Relaxed surfaces of SiC (P3m1)

Miller indices refer to the conventional cell with roughly a = 3.1 Å, c = 25.2 Å. A slab's termination, or an adsorbate's site, needn't be the most stable one. Unless it was free, the lattice is the bulk crystal's, which may come from another functional.

A (10-10) slab (40 C and 40 Si atoms), relaxed in r2SCAN+rVV10 with the first 34 atoms held:
80
Lattice="3.0753 0 0 0 25.1603 0 0 0 24.3732" pbc="T T F"
Si 1.538 7.547 10.411
C 1.538 9.44 10.411
Si 1.538 17.61 10.411
C 1.538 19.497 10.411
Si 1.538 22.644 10.411
C 1.538 24.531 10.411
C 0 1.883 11.299
Si 0 5.03 11.299
C 0 6.916 11.299
Si 0 10.064 11.299
C 0 11.95 11.299
Si 0 15.098 11.299
C 0 16.984 11.299
Si 0 25.157 11.299
Si 1.538 2.514 12.187
C 1.538 4.406 12.187
Si 1.538 12.581 12.187
C 1.538 14.473 12.187
Si 1.538 20.128 12.187
C 1.538 22.02 12.187
Si 0 7.547 13.074
C 0 9.44 13.074
Si 0 17.61 13.074
C 0 19.497 13.074
Si 0 22.644 13.074
C 0 24.531 13.074
C 1.538 1.883 13.962
Si 1.538 5.03 13.962
C 1.538 6.916 13.962
Si 1.538 10.064 13.962
C 1.538 11.95 13.962
Si 1.538 15.098 13.962
C 1.538 16.984 13.962
Si 1.538 25.157 13.962
C 1.538 21.95 7.024
Si 1.538 20.239 7.08
C 0 19.402 7.684
Si 0 22.694 7.685
Si 0 17.558 7.815
Si 0 7.634 7.938
C 0 9.35 7.886
C 0 24.501 7.882
Si 1.538 0.085 8.512
C 1.538 6.769 8.501
Si 1.538 10.112 8.53
C 1.538 16.868 8.565
C 1.538 1.931 8.694
Si 1.538 4.915 8.742
C 1.538 11.956 8.69
Si 1.538 14.983 8.739
Si 0 2.47 9.474
C 0 4.367 9.541
Si 0 12.522 9.467
C 0 14.421 9.536
Si 0 20.166 9.55
C 0 22.014 9.549
Si 0 2.566 14.825
C 0 4.424 14.848
Si 0 12.606 14.827
C 0 14.461 14.833
C 0 21.982 14.828
Si 0 20.088 14.899
C 1.538 9.392 15.728
C 1.538 19.528 15.67
Si 1.538 22.506 15.661
Si 1.538 7.491 15.79
C 1.538 24.414 15.821
Si 1.538 17.675 15.864
Si 0 9.967 16.5
C 0 16.939 16.503
Si 0 25.127 16.521
C 0 6.95 16.579
C 0 1.804 16.695
Si 0 5.118 16.738
Si 0 15.128 16.699
C 0 11.803 16.753
Si 1.538 2.643 17.3
Si 1.538 12.663 17.317
C 1.538 4.354 17.377
C 1.538 14.376 17.353

A (11-20) slab (110 C and 110 Si atoms), relaxed in r2SCAN+rVV10 with the first 100 atoms held:
220
Lattice="5.3266 0 0 0 25.1603 0 0 0 29.0965" pbc="T T F"
C 0 1.883 11.473
Si 1.776 2.514 11.473
C 1.776 4.406 11.473
Si 0 5.03 11.473
C 0 6.916 11.473
Si 3.551 7.547 11.473
C 3.551 9.44 11.473
Si 0 10.064 11.473
C 0 11.95 11.473
Si 1.776 12.581 11.473
C 1.776 14.473 11.473
Si 0 15.098 11.473
C 0 16.984 11.473
Si 3.551 17.61 11.473
C 3.551 19.497 11.473
Si 1.776 20.128 11.473
C 1.776 22.02 11.473
Si 3.551 22.644 11.473
C 3.551 24.531 11.473
Si 0 25.157 11.473
C 2.663 1.883 13.011
Si 4.439 2.514 13.011
C 4.439 4.406 13.011
Si 2.663 5.03 13.011
C 2.663 6.916 13.011
Si 0.888 7.547 13.011
C 0.888 9.44 13.011
Si 2.663 10.064 13.011
C 2.663 11.95 13.011
Si 4.439 12.581 13.011
C 4.439 14.473 13.011
Si 2.663 15.098 13.011
C 2.663 16.984 13.011
Si 0.888 17.61 13.011
C 0.888 19.497 13.011
Si 4.439 20.128 13.011
C 4.439 22.02 13.011
Si 0.888 22.644 13.011
C 0.888 24.531 13.011
Si 2.663 25.157 13.011
C 0 1.883 14.548
Si 1.776 2.514 14.548
C 1.776 4.406 14.548
Si 0 5.03 14.548
C 0 6.916 14.548
Si 3.551 7.547 14.548
C 3.551 9.44 14.548
Si 0 10.064 14.548
C 0 11.95 14.548
Si 1.776 12.581 14.548
C 1.776 14.473 14.548
Si 0 15.098 14.548
C 0 16.984 14.548
Si 3.551 17.61 14.548
C 3.551 19.497 14.548
Si 1.776 20.128 14.548
C 1.776 22.02 14.548
Si 3.551 22.644 14.548
C 3.551 24.531 14.548
Si 0 25.157 14.548
C 2.663 1.883 16.086
Si 4.439 2.514 16.086
C 4.439 4.406 16.086
Si 2.663 5.03 16.086
C 2.663 6.916 16.086
Si 0.888 7.547 16.086
C 0.888 9.44 16.086
Si 2.663 10.064 16.086
C 2.663 11.95 16.086
Si 4.439 12.581 16.086
C 4.439 14.473 16.086
Si 2.663 15.098 16.086
C 2.663 16.984 16.086
Si 0.888 17.61 16.086
C 0.888 19.497 16.086
Si 4.439 20.128 16.086
C 4.439 22.02 16.086
Si 0.888 22.644 16.086
C 0.888 24.531 16.086
Si 2.663 25.157 16.086
C 0 1.883 17.624
Si 1.776 2.514 17.624
C 1.776 4.406 17.624
Si 0 5.03 17.624
C 0 6.916 17.624
Si 3.551 7.547 17.624
C 3.551 9.44 17.624
Si 0 10.064 17.624
C 0 11.95 17.624
Si 1.776 12.581 17.624
C 1.776 14.473 17.624
Si 0 15.098 17.624
C 0 16.984 17.624
Si 3.551 17.61 17.624
C 3.551 19.497 17.624
Si 1.776 20.128 17.624
C 1.776 22.02 17.624
Si 3.551 22.644 17.624
C 3.551 24.531 17.624
Si 0 25.157 17.624
C 2.671 1.84 6.841
C 2.658 6.88 6.831
C 2.666 11.914 6.831
C 0.882 19.454 6.841
C 4.409 4.334 6.925
C 0.916 9.37 6.926
C 4.404 14.409 6.926
C 2.66 16.96 6.858
C 4.475 21.953 6.925
C 0.892 24.507 6.858
Si 2.475 0.105 7.09
Si 4.252 2.599 7.103
Si 2.836 5.14 7.064
Si 1.077 7.637 7.108
Si 2.49 10.174 7.064
Si 4.245 12.674 7.108
Si 2.833 15.217 7.08
Si 1.076 17.719 7.09
Si 4.63 20.216 7.102
Si 0.718 22.763 7.08
Si 1.782 2.506 8.328
Si 3.546 7.537 8.326
Si 1.778 12.57 8.327
Si 3.561 17.606 8.339
Si 1.77 20.119 8.328
Si 5.318 25.151 8.34
C 0.02 1.865 8.389
C 1.767 4.389 8.375
Si 0.009 5.013 8.362
C 5.308 6.892 8.388
C 3.559 9.421 8.374
Si 5.316 10.048 8.363
C 0.016 11.928 8.387
C 1.765 14.453 8.378
Si 0.01 15.082 8.364
C 5.319 16.958 8.377
C 3.533 19.481 8.388
C 1.786 22.001 8.378
Si 3.542 22.628 8.363
C 3.56 24.504 8.377
Si 2.651 0.003 9.945
C 2.656 1.891 9.929
Si 4.436 2.517 9.946
C 4.452 4.409 9.941
Si 2.675 5.036 9.944
C 2.672 6.924 9.927
Si 0.891 7.55 9.946
C 0.874 9.443 9.941
Si 2.651 10.069 9.944
C 2.654 11.957 9.926
Si 4.435 12.584 9.946
C 4.451 14.475 9.942
Si 2.676 15.103 9.947
C 2.678 16.99 9.929
Si 0.9 17.617 9.945
C 0.896 19.504 9.928
Si 4.442 20.13 9.947
C 4.426 22.022 9.942
Si 0.875 22.649 9.947
C 0.873 24.536 9.93
Si 2.676 15.103 19.15
Si 0.875 22.649 19.15
Si 2.651 0.003 19.152
C 2.656 1.891 19.168
Si 4.436 2.517 19.15
C 4.452 4.409 19.155
Si 2.675 5.036 19.153
C 2.672 6.924 19.17
Si 0.891 7.55 19.151
C 0.874 9.443 19.156
Si 2.651 10.069 19.152
C 2.654 11.957 19.17
Si 4.435 12.584 19.15
C 4.451 14.475 19.155
C 2.678 16.99 19.167
Si 0.9 17.617 19.151
C 0.896 19.504 19.168
Si 4.442 20.13 19.15
C 4.426 22.022 19.155
C 0.873 24.536 19.167
C 0.02 1.865 20.707
C 1.767 4.389 20.722
Si 0.009 5.013 20.734
C 5.308 6.892 20.708
C 3.559 9.421 20.723
Si 5.316 10.048 20.734
C 0.016 11.928 20.71
C 1.765 14.453 20.719
Si 0.01 15.082 20.732
C 5.319 16.958 20.72
C 3.533 19.481 20.709
C 1.786 22.001 20.718
Si 3.542 22.628 20.733
C 3.56 24.504 20.72
Si 1.782 2.506 20.768
Si 3.546 7.537 20.77
Si 1.778 12.57 20.77
Si 3.561 17.606 20.757
Si 1.77 20.119 20.768
Si 5.318 25.151 20.757
Si 2.475 0.105 22.006
Si 4.252 2.599 21.994
Si 2.836 5.14 22.033
Si 1.077 7.637 21.988
Si 2.49 10.174 22.032
Si 4.245 12.674 21.988
Si 2.833 15.217 22.016
Si 1.076 17.719 22.006
Si 4.63 20.216 21.994
Si 0.718 22.763 22.017
C 4.409 4.334 22.172
C 0.916 9.37 22.171
C 4.404 14.409 22.17
C 2.66 16.96 22.239
C 4.475 21.953 22.171
C 0.892 24.507 22.239
C 2.671 1.84 22.255
C 2.658 6.88 22.265
C 2.666 11.914 22.265
C 0.882 19.454 22.255
